Relaxed point defects in VTi4N5 (I4/m)

Each is one defect in a periodic cell, named by the atoms that it adds and removes. Nearby atoms may have rearranged, and its site needn't be the most stable one. Unless it was free, the lattice is the bulk crystal's, which may come from another functional.

One interstitial H atom (HN20Ti16V4, net moment 0.1 μB), relaxed in r2SCAN with the lattice free:
41
Lattice="-6.6898 -0.0075 0.0163 -6.6823 6.6988 0.0239 -6.669 -0.0171 -8.4675" pbc="T T T"
Ti -12.033 2.601 -8.448
N -10.012 3.33 -8.417
Ti -17.42 5.349 -8.432
N -9.35 1.298 -6.352
V -10.001 3.326 -6.394
Ti -11.35 0.697 -6.341
Ti -7.386 1.993 -6.344
N -12.03 2.661 -6.333
N -14.67 3.993 -6.336
Ti -12.627 4.656 -6.349
N -10.666 5.356 -6.336
Ti -15.356 5.962 -6.348
N -13.346 6.681 -6.339
Ti -9.264 1.165 -4.271
Ti -7.865 4.159 -4.275
V -6.661 -0.004 -4.235
N -4.652 0.656 -4.237
N -7.358 2.013 -4.235
Ti -12.074 2.565 -4.214
N -10.063 3.353 -4.241
N -12.658 4.671 -4.213
Ti -10.771 5.39 -4.216
N -15.358 5.992 -4.212
H -9.322 3.02 -3.603
N -6.69 -0.008 -2.118
Ti -4.67 0.709 -2.109
N -9.379 1.329 -2.112
Ti -7.407 2.01 -2.108
N -5.371 2.678 -2.105
N -8.03 4.003 -2.118
Ti -12.654 4.674 -2.074
N -10.689 5.368 -2.088
Ti -8.687 5.97 -2.083
V -10.096 3.364 -1.908
V -6.692 -0.003 -0.009
N -4.67 0.66 0.007
Ti -2.624 1.322 0.007
N -7.358 2.019 0.012
Ti -8.009 4.063 0.024
N -6.018 4.674 0.014
N -8.703 6.024 0.017
